Relaxed structures: Pt2SnGeSe2

Biaxial strain was applied to Pt2SnGeSe2 in the (001) plane. Positive strain is tensile. Indices refer to the conventional cell of the ordered crystal (P21). The atoms and the rest of the lattice relaxed, so that the only stress is the imposed one.

Pt2SnGeSe2 (P21), -1.5% biaxial strain in the (001) plane, relaxed in HSE06 (VASP):
{"group": "P2_1", "cell": {"a": 6.066, "b": 6.037, "c": 6.257, "beta": 91.65}, "sites": [["Ge", "2a", 0.3853, 0.1158, 0.371], ["Pt", "2a", 0.0104, 0.0055, 0.2433], ["Pt", "2a", 0.4941, 0.9912, 0.7415], ["Se", "2a", 0.1202, 0.8815, 0.8753], ["Se", "2a", 0.3836, 0.3831, 0.8635], ["Sn", "2a", 0.1233, 0.6191, 0.3827]]}

Pt2SnGeSe2 (P21), -1.5% biaxial strain in the (001) plane, relaxed in PBEsol (VASP):
{"group": "P2_1", "cell": {"a": 6.059, "b": 6.031, "c": 6.244, "beta": 91.83}, "sites": [["Ge", "2a", 0.3841, 0.1169, 0.3714], ["Pt", "2a", 0.0099, 0.0057, 0.2421], ["Pt", "2a", 0.4931, 0.9906, 0.7421], ["Se", "2a", 0.1208, 0.881, 0.8762], ["Se", "2a", 0.3834, 0.3817, 0.8653], ["Sn", "2a", 0.1254, 0.6203, 0.384]]}

Pt2SnGeSe2 (P21), -1.5% biaxial strain in the (001) plane, relaxed in r2SCAN (VASP):
{"group": "P2_1", "cell": {"a": 6.098, "b": 6.07, "c": 6.293, "beta": 91.6}, "sites": [["Ge", "2a", 0.3854, 0.116, 0.3707], ["Pt", "2a", 0.0119, 0.0058, 0.2454], ["Pt", "2a", 0.4945, 0.9905, 0.7384], ["Se", "2a", 0.1202, 0.8816, 0.8754], ["Se", "2a", 0.3836, 0.383, 0.8634], ["Sn", "2a", 0.1231, 0.6193, 0.3819]]}

Pt2SnGeSe2 (P21), -3% biaxial strain in the (001) plane, relaxed in HSE06 (VASP):
{"group": "P2_1", "cell": {"a": 5.973, "b": 5.945, "c": 6.319, "beta": 91.71}, "sites": [["Ge", "2a", 0.3871, 0.115, 0.3724], ["Pt", "2a", 0.0101, 0.0055, 0.2433], ["Pt", "2a", 0.4929, 0.9916, 0.7406], ["Se", "2a", 0.1185, 0.883, 0.8784], ["Se", "2a", 0.3847, 0.3838, 0.8654], ["Sn", "2a", 0.1219, 0.6174, 0.3858]]}

Pt2SnGeSe2 (P21), -3% biaxial strain in the (001) plane, relaxed in PBEsol (VASP):
{"group": "P2_1", "cell": {"a": 5.967, "b": 5.939, "c": 6.312, "beta": 91.87}, "sites": [["Ge", "2a", 0.3857, 0.116, 0.3731], ["Pt", "2a", 0.0094, 0.0055, 0.2421], ["Pt", "2a", 0.4918, 0.9911, 0.7413], ["Se", "2a", 0.1189, 0.8825, 0.8795], ["Se", "2a", 0.385, 0.3827, 0.8674], ["Sn", "2a", 0.1238, 0.6184, 0.3872]]}

Pt2SnGeSe2 (P21), -3% biaxial strain in the (001) plane, relaxed in r2SCAN (VASP):
{"group": "P2_1", "cell": {"a": 6.005, "b": 5.978, "c": 6.359, "beta": 91.67}, "sites": [["Ge", "2a", 0.3871, 0.1153, 0.372], ["Pt", "2a", 0.0114, 0.0059, 0.2455], ["Pt", "2a", 0.4929, 0.9911, 0.7374], ["Se", "2a", 0.1185, 0.8829, 0.8786], ["Se", "2a", 0.3847, 0.3836, 0.8647], ["Sn", "2a", 0.1217, 0.6175, 0.3849]]}

Pt2SnGeSe2 (P21), -4.5% biaxial strain in the (001) plane, relaxed in HSE06 (VASP):
{"group": "P2_1", "cell": {"a": 5.881, "b": 5.853, "c": 6.392, "beta": 91.78}, "sites": [["Ge", "2a", 0.3891, 0.1139, 0.374], ["Pt", "2a", 0.0098, 0.0054, 0.2436], ["Pt", "2a", 0.4915, 0.9921, 0.7394], ["Se", "2a", 0.1166, 0.8846, 0.8817], ["Se", "2a", 0.3862, 0.385, 0.8673], ["Sn", "2a", 0.12, 0.6151, 0.3888]]}

Pt2SnGeSe2 (P21), -4.5% biaxial strain in the (001) plane, relaxed in PBEsol (VASP):
{"group": "P2_1", "cell": {"a": 5.875, "b": 5.847, "c": 6.39, "beta": 91.93}, "sites": [["Ge", "2a", 0.3878, 0.1149, 0.375], ["Pt", "2a", 0.0092, 0.0053, 0.2424], ["Pt", "2a", 0.4905, 0.9916, 0.7403], ["Se", "2a", 0.1169, 0.8843, 0.883], ["Se", "2a", 0.3868, 0.384, 0.8697], ["Sn", "2a", 0.1218, 0.616, 0.3904]]}

Pt2SnGeSe2 (P21), -4.5% biaxial strain in the (001) plane, relaxed in r2SCAN (VASP):
{"group": "P2_1", "cell": {"a": 5.913, "b": 5.885, "c": 6.437, "beta": 91.73}, "sites": [["Ge", "2a", 0.3892, 0.1142, 0.3734], ["Pt", "2a", 0.0109, 0.0059, 0.2458], ["Pt", "2a", 0.4911, 0.9916, 0.7358], ["Se", "2a", 0.1164, 0.8846, 0.8818], ["Se", "2a", 0.3862, 0.3845, 0.8662], ["Sn", "2a", 0.12, 0.6154, 0.388]]}

Pt2SnGeSe2 (P21), -4.5% biaxial strain in the (001) plane, other dimensions held, relaxed in HSE06 (VASP):
{"group": "P2_1", "cell": {"a": 5.881, "b": 5.853, "c": 6.201, "beta": 91.54}, "sites": [["Ge", "2a", 0.3866, 0.1147, 0.3735], ["Pt", "2a", 0.0097, 0.0055, 0.241], ["Pt", "2a", 0.4925, 0.9913, 0.7433], ["Se", "2a", 0.1183, 0.883, 0.8785], ["Se", "2a", 0.3849, 0.3839, 0.8675], ["Sn", "2a", 0.1225, 0.6177, 0.3867]]}

Pt2SnGeSe2 (P21), -4.5% biaxial strain in the (001) plane, other dimensions held, relaxed in PBEsol (VASP):
{"group": "P2_1", "cell": {"a": 5.875, "b": 5.847, "c": 6.183, "beta": 91.7}, "sites": [["Ge", "2a", 0.3853, 0.1157, 0.3741], ["Pt", "2a", 0.0092, 0.0055, 0.24], ["Pt", "2a", 0.4915, 0.9908, 0.7438], ["Se", "2a", 0.1187, 0.8826, 0.8791], ["Se", "2a", 0.3851, 0.3828, 0.8688], ["Sn", "2a", 0.1245, 0.6188, 0.388]]}

Pt2SnGeSe2 (P21), -4.5% biaxial strain in the (001) plane, other dimensions held, relaxed in r2SCAN (VASP):
{"group": "P2_1", "cell": {"a": 5.913, "b": 5.885, "c": 6.237, "beta": 91.49}, "sites": [["Ge", "2a", 0.387, 0.1147, 0.3728], ["Pt", "2a", 0.011, 0.006, 0.2429], ["Pt", "2a", 0.4925, 0.9908, 0.7406], ["Se", "2a", 0.1182, 0.8831, 0.8787], ["Se", "2a", 0.3848, 0.3837, 0.8674], ["Sn", "2a", 0.1223, 0.6179, 0.3859]]}
